Relaxed structures: Cm ScAl3N4(010) [wurtzite (11-20)] on Pmc21 AlGaN2(100) [wurtzite (11-20)]

1 cell of ScAl3N4(010) on 2 of AlGaN2(100), with [001] along [010]; the film is strained by +0.6% and −2.8% in the plane and +1.0% along its normal. The learned potential PET-MAD placed the film on the substrate, for up to three pairs of terminations. DFT then relaxed up to 6 Å on each side of the interface, with the rest of the substrate held and the rest of the film rigid, and the same atoms of each slab alone.

The interface (60 Al, 24 Ga, 96 N and 12 Sc atoms), relaxed in r2SCAN+rVV10:
192
Lattice="0 5.4351 0 -10.1755 0 0 0 0 50.4" pbc="T T F"
N -9.56 0.947 6.82
N -4.472 0.947 6.82
N -7.017 4.485 6.82
N -1.93 4.485 6.82
Ga -7.752 0.736 7
Ga -2.664 0.736 7
Ga -5.208 4.695 6.999
Ga -0.12 4.695 6.999
Al -10.172 1.836 8.327
Al -5.084 1.836 8.327
Al -7.631 3.597 8.326
Al -2.543 3.597 8.326
N -6.972 1.845 8.352
N -1.884 1.845 8.352
N -9.519 3.588 8.353
N -4.431 3.588 8.353
N -9.597 0.953 9.929
N -4.509 0.953 9.929
N -7.054 4.481 9.928
N -1.966 4.481 9.928
Ga -7.635 0.906 9.953
Ga -2.547 0.906 9.953
Ga -5.092 4.528 9.953
Ga -0.004 4.528 9.953
N -6.981 1.85 11.502
Al -5.09 1.818 11.504
N -1.894 1.85 11.502
Al -0.002 1.818 11.504
N -9.526 3.585 11.503
Al -7.634 3.617 11.504
N -4.438 3.585 11.503
Al -2.546 3.617 11.504
N -9.595 0.944 13.072
Ga -7.634 0.915 13.072
N -4.507 0.944 13.072
Ga -2.546 0.915 13.072
N -7.051 4.491 13.072
Ga -5.09 4.52 13.072
N -1.963 4.491 13.072
Ga -0.002 4.52 13.072
Al -5.088 1.816 14.642
Al 0 1.816 14.642
N -6.976 1.854 14.642
N -1.889 1.854 14.642
N -9.52 3.581 14.642
Al -7.632 3.619 14.642
N -4.433 3.581 14.642
Al -2.544 3.619 14.642
N -9.595 0.944 16.213
Ga -7.634 0.915 16.213
N -4.507 0.944 16.213
Ga -2.546 0.915 16.213
N -7.051 4.491 16.213
Ga -5.09 4.52 16.213
N -1.963 4.491 16.213
Ga -0.002 4.52 16.213
Al -5.088 1.816 17.784
Al 0 1.816 17.784
N -6.976 1.854 17.784
N -1.889 1.854 17.784
N -9.52 3.581 17.784
Al -7.632 3.619 17.784
N -4.433 3.581 17.784
Al -2.544 3.619 17.784
N -9.591 0.938 19.347
N -4.502 0.942 19.345
Ga -0.005 4.522 19.337
Ga -7.633 0.914 19.355
Ga -2.545 0.917 19.357
N -7.044 4.495 19.352
Ga -5.087 4.522 19.351
N -1.962 4.495 19.357
Al -10.169 1.813 20.912
N -6.981 1.85 20.934
Al -5.088 1.818 20.905
N -1.885 1.85 20.934
N -9.52 3.579 20.887
Al -7.628 3.621 20.922
N -4.431 3.583 20.921
Al -2.543 3.618 20.928
Ga -0.004 4.51 22.44
N -9.595 0.923 22.477
Ga -7.632 0.913 22.513
N -4.496 0.943 22.453
Ga -2.54 0.92 22.511
N -7.028 4.498 22.486
Ga -5.079 4.524 22.488
N -1.971 4.487 22.513
N -9.459 3.545 23.929
Al -10.158 1.829 24.034
Al -5.083 1.801 24.016
N -6.976 1.826 24.121
N -1.888 1.846 24.115
Al -7.587 3.615 24.058
N -4.478 3.583 24.095
Al -2.578 3.618 24.093
N -4.417 0.858 25.468
Al -2.537 0.916 25.635
N -9.532 1.055 25.636
Sc -10.133 4.533 25.575
N -7.033 4.555 25.649
Al -5.083 4.553 25.608
Al -7.637 0.949 25.668
N -2.036 4.533 25.665
Sc -5.041 1.814 27.17
N -1.968 1.843 27.243
Al -10.174 1.853 27.228
N -9.47 3.57 27.205
N -4.497 3.787 27.238
N -7.108 1.816 27.272
Al -7.598 3.644 27.251
Al -2.595 3.678 27.257
N -4.39 0.862 28.814
N -9.59 1.065 28.849
Sc -10.15 4.534 28.833
Al -5.095 4.58 28.844
Al -2.521 0.932 28.854
Al -7.685 0.965 28.863
N -2.048 4.534 28.863
N -7.049 4.573 28.859
Sc -5.067 1.818 30.448
N -7.141 1.819 30.474
N -1.963 1.855 30.463
Al -0.009 1.862 30.46
N -9.476 3.575 30.459
Al -7.607 3.656 30.47
Al -2.609 3.681 30.466
N -4.509 3.784 30.461
N -4.379 0.86 32.077
Al -2.521 0.938 32.076
Al -7.701 0.966 32.077
N -9.607 1.062 32.078
Sc -10.166 4.535 32.077
N -2.068 4.533 32.077
N -7.045 4.577 32.076
Al -5.086 4.588 32.077
N -7.156 1.815 33.694
Sc -5.078 1.818 33.694
Al -10.174 1.87 33.695
N -1.957 1.86 33.693
N -9.466 3.578 33.694
Al -7.609 3.655 33.694
Al -2.614 3.683 33.694
N -4.519 3.779 33.695
N -4.379 0.86 35.312
Al -2.521 0.938 35.311
Al -7.701 0.966 35.311
N -9.607 1.062 35.312
Sc -10.166 4.535 35.312
N -2.068 4.533 35.311
N -7.045 4.577 35.31
Al -5.086 4.588 35.312
N -7.156 1.815 36.928
Sc -5.078 1.818 36.929
Al -10.174 1.87 36.929
N -1.957 1.86 36.928
N -9.466 3.578 36.929
Al -7.609 3.655 36.928
Al -2.614 3.683 36.928
N -4.519 3.779 36.929
N -4.379 0.86 38.546
Al -2.521 0.938 38.545
Al -7.701 0.966 38.546
N -9.607 1.062 38.547
Sc -10.166 4.535 38.546
N -2.068 4.533 38.546
N -7.045 4.577 38.545
Al -5.086 4.588 38.546
N -7.133 1.808 40.124
N -1.958 1.848 40.141
Al -7.613 3.638 40.118
Al -2.604 3.671 40.109
Sc -5.061 1.797 40.211
Al -10.167 1.874 40.151
N -9.485 3.6 40.215
N -4.508 3.773 40.159
N -7.044 4.543 41.743
N -2.015 4.546 41.701
Al -7.615 0.936 41.763
Al -2.526 0.911 41.753
N -9.524 1.082 41.77
Al -5.086 4.53 41.817
N -4.39 0.832 41.888
Sc -10.113 4.569 41.902
Al -2.695 3.488 43.03
Al -7.677 3.418 43.113
N -6.933 1.8 43.24
N -1.889 1.88 43.237
Al -0.085 2.034 43.167
N -4.454 3.661 43.344
N -9.42 3.571 43.528
Sc -4.996 1.735 43.606

The strained slab of Cm ScAl3N4(010) [wurtzite (11-20)] alone (36 Al, 48 N and 12 Sc atoms), relaxed in r2SCAN+rVV10:
96
Lattice="0 5.4351 0 -10.1755 0 0 0 0 32" pbc="T T F"
Sc -10.077 4.432 6.886
N -4.311 0.842 6.955
N -9.534 0.921 7.175
N -1.823 4.516 7.286
N -6.958 4.595 7.273
Al -5.157 4.739 7.319
Al -2.572 0.697 7.396
Al -7.775 0.761 7.486
Sc -5.013 1.849 8.586
N -9.46 3.536 8.603
Al -10.169 1.811 8.685
N -4.428 3.79 8.733
N -7.083 1.824 8.813
N -1.943 1.821 8.768
Al -7.602 3.623 8.753
Al -2.521 3.644 8.753
N -4.393 0.875 10.272
N -9.579 1.061 10.349
Sc -10.138 4.524 10.251
Al -5.082 4.585 10.348
Al -2.52 0.911 10.382
Al -7.678 0.959 10.411
N -2.035 4.519 10.385
N -7.046 4.565 10.373
Sc -5.056 1.82 11.931
N -9.489 3.587 11.926
N -7.131 1.827 11.989
N -1.966 1.85 11.966
Al -0.008 1.863 11.95
Al -7.618 3.657 11.973
Al -2.599 3.677 11.97
N -4.502 3.787 11.957
N -4.379 0.861 13.573
Al -2.521 0.939 13.572
Al -7.702 0.966 13.573
N -9.607 1.062 13.573
Sc -10.166 4.536 13.573
N -2.069 4.534 13.572
N -7.045 4.578 13.572
Al -5.086 4.589 13.573
N -7.156 1.816 15.19
Sc -5.079 1.819 15.19
Al -10.174 1.871 15.19
N -1.957 1.861 15.189
N -9.467 3.579 15.19
Al -7.609 3.656 15.189
Al -2.614 3.684 15.19
N -4.519 3.78 15.191
N -4.379 0.861 16.808
Al -2.521 0.939 16.807
Al -7.702 0.966 16.807
N -9.607 1.062 16.808
Sc -10.166 4.536 16.807
N -2.069 4.534 16.807
N -7.045 4.578 16.806
Al -5.086 4.589 16.808
N -7.156 1.816 18.424
Sc -5.079 1.819 18.425
Al -10.174 1.871 18.425
N -1.957 1.861 18.423
N -9.467 3.579 18.425
Al -7.609 3.656 18.424
Al -2.614 3.684 18.424
N -4.519 3.78 18.425
N -4.379 0.861 20.042
Al -2.521 0.939 20.041
Al -7.702 0.966 20.042
N -9.607 1.062 20.042
Sc -10.166 4.536 20.042
N -2.069 4.534 20.041
N -7.045 4.578 20.041
Al -5.086 4.589 20.042
N -7.134 1.808 21.62
N -1.958 1.848 21.637
Al -10.168 1.874 21.647
Al -7.614 3.639 21.614
Al -2.604 3.671 21.604
Sc -5.061 1.798 21.707
N -9.485 3.6 21.71
N -4.508 3.774 21.655
Al -2.527 0.912 23.249
N -7.045 4.544 23.239
N -2.015 4.547 23.196
Al -7.616 0.937 23.259
N -9.525 1.083 23.265
Al -5.087 4.531 23.313
N -4.39 0.832 23.384
Sc -10.113 4.57 23.398
Al -2.695 3.489 24.526
Al -7.678 3.419 24.609
N -6.933 1.801 24.736
N -1.889 1.88 24.733
Al -0.085 2.035 24.663
N -4.454 3.662 24.84
N -9.42 3.571 25.024
Sc -4.996 1.735 25.102

The interface (60 Al, 24 Ga, 96 N and 12 Sc atoms), relaxed in r2SCAN+rVV10:
192
Lattice="0 5.4351 0 -10.1755 0 0 0 0 50.4" pbc="T T F"
N -6.941 1.844 6.786
N -1.853 1.844 6.786
N -9.486 3.591 6.787
N -4.398 3.591 6.787
Al -5.182 1.993 6.998
Al -0.094 1.993 6.998
Al -7.726 3.441 7.001
Al -2.639 3.441 7.001
Ga -7.622 0.9 8.303
Ga -2.534 0.9 8.303
Ga -10.166 4.534 8.304
Ga -5.078 4.534 8.304
N -9.578 0.937 8.354
N -4.49 0.937 8.354
N -7.035 4.497 8.356
N -1.947 4.497 8.356
Al -10.173 1.819 9.945
N -6.981 1.841 9.92
Al -5.085 1.819 9.945
N -1.893 1.841 9.92
N -9.526 3.593 9.92
Al -7.63 3.615 9.946
N -4.438 3.593 9.92
Al -2.542 3.615 9.946
N -9.587 0.94 11.498
Ga -7.629 0.913 11.494
N -4.5 0.94 11.498
Ga -2.541 0.913 11.494
Ga -10.172 4.521 11.494
N -7.043 4.494 11.498
Ga -5.084 4.521 11.494
N -1.956 4.494 11.498
Al -5.088 1.816 13.063
Al 0 1.816 13.063
N -6.976 1.854 13.063
N -1.889 1.854 13.063
N -9.52 3.581 13.063
Al -7.632 3.619 13.063
N -4.433 3.581 13.063
Al -2.544 3.619 13.063
N -9.595 0.944 14.634
Ga -7.634 0.915 14.634
N -4.507 0.944 14.634
Ga -2.546 0.915 14.634
N -7.051 4.491 14.634
Ga -5.09 4.52 14.634
N -1.963 4.491 14.634
Ga -0.002 4.52 14.634
Al -5.088 1.816 16.205
Al 0 1.816 16.205
N -6.976 1.854 16.205
N -1.889 1.854 16.205
N -9.52 3.581 16.205
Al -7.632 3.619 16.205
N -4.433 3.581 16.205
Al -2.544 3.619 16.205
N -9.595 0.944 17.775
Ga -7.634 0.915 17.775
N -4.507 0.944 17.775
Ga -2.546 0.915 17.775
N -7.051 4.491 17.775
Ga -5.09 4.52 17.775
N -1.963 4.491 17.775
Ga -0.002 4.52 17.775
Al -5.087 1.817 19.345
Al -0.006 1.819 19.326
N -6.977 1.851 19.348
N -9.524 3.582 19.341
Al -7.633 3.618 19.348
N -4.436 3.586 19.341
Al -2.546 3.62 19.349
N -1.897 1.851 19.351
N -9.594 0.933 20.866
Ga -7.637 0.916 20.919
N -4.505 0.94 20.914
Ga -2.55 0.911 20.924
N -7.055 4.494 20.926
Ga -5.096 4.522 20.904
N -1.959 4.491 20.924
Ga -0.001 4.519 20.907
Al -0.004 1.801 22.418
Al -5.084 1.819 22.48
N -1.901 1.844 22.512
N -6.966 1.855 22.491
N -9.528 3.561 22.474
Al -7.636 3.615 22.5
N -4.432 3.585 22.46
Al -2.543 3.621 22.499
N -9.529 0.878 23.879
Ga -5.099 4.511 24.018
Ga 0 4.52 24.031
Ga -7.603 0.91 24.061
N -4.54 0.934 24.061
Ga -2.581 0.916 24.093
N -7.051 4.479 24.087
N -1.958 4.496 24.078
N -4.418 3.567 25.531
Sc -10.139 1.804 25.592
Al -5.097 1.836 25.637
N -7.031 1.849 25.715
N -2.026 1.83 25.733
Al -2.546 3.635 25.664
Al -7.651 3.664 25.696
N -9.536 3.755 25.7
N -9.478 0.848 27.232
Sc -5.051 4.532 27.209
Al -7.609 0.923 27.291
Al -2.603 0.958 27.298
N -4.501 1.067 27.262
N -7.115 4.534 27.297
N -1.974 4.563 27.27
Al -0.01 4.571 27.268
N -4.396 3.577 28.85
Sc -10.157 1.815 28.86
N -2.055 1.815 28.901
N -7.056 1.854 28.893
Al -5.102 1.861 28.873
Al -2.528 3.648 28.885
Al -7.692 3.681 28.893
N -9.597 3.781 28.885
N -9.484 0.858 30.489
Al -7.615 0.937 30.503
Al -2.616 0.962 30.5
N -4.517 1.065 30.492
N -7.148 4.535 30.505
Sc -5.074 4.534 30.482
N -1.97 4.571 30.494
Al -0.015 4.579 30.494
Sc -10.173 1.817 32.11
N -2.075 1.814 32.109
N -7.052 1.859 32.109
Al -5.093 1.869 32.11
N -4.386 3.577 32.11
Al -7.708 3.682 32.11
Al -2.528 3.654 32.109
N -9.614 3.778 32.11
N -9.473 0.859 33.727
Al -7.615 0.937 33.726
Al -2.621 0.965 33.727
N -4.526 1.061 33.728
N -7.163 4.532 33.727
Sc -5.085 4.534 33.727
N -1.964 4.576 33.726
Al -0.005 4.587 33.727
Sc -10.173 1.817 35.344
N -2.075 1.814 35.344
N -7.052 1.859 35.343
Al -5.093 1.869 35.345
N -4.386 3.577 35.344
Al -7.708 3.682 35.344
Al -2.528 3.654 35.344
N -9.614 3.778 35.345
N -9.473 0.859 36.962
Al -7.615 0.937 36.961
Al -2.621 0.965 36.961
N -4.526 1.061 36.962
N -7.163 4.532 36.961
Sc -5.085 4.534 36.962
N -1.964 4.576 36.96
Al -0.005 4.587 36.962
Sc -10.173 1.817 38.579
N -2.075 1.814 38.578
N -7.052 1.859 38.578
Al -5.093 1.869 38.579
N -4.386 3.577 38.579
Al -7.708 3.682 38.579
Al -2.528 3.654 38.578
N -9.614 3.778 38.579
Al -2.611 0.952 40.141
N -9.492 0.881 40.247
Al -7.62 0.92 40.151
N -4.514 1.054 40.192
N -7.141 4.524 40.157
Sc -5.068 4.513 40.244
Al -10.174 4.59 40.184
N -1.965 4.564 40.174
N -2.022 1.828 41.733
N -7.051 1.825 41.776
Al -2.533 3.627 41.786
Al -7.622 3.652 41.796
N -9.531 3.798 41.802
Al -5.093 1.812 41.85
Sc -10.12 1.851 41.935
N -4.397 3.548 41.92
Al -7.684 0.7 43.146
Al -2.701 0.769 43.063
Al -0.092 4.75 43.2
N -6.939 4.517 43.273
N -1.896 4.596 43.27
N -4.461 0.942 43.377
N -9.427 0.852 43.561
Sc -5.003 4.451 43.639
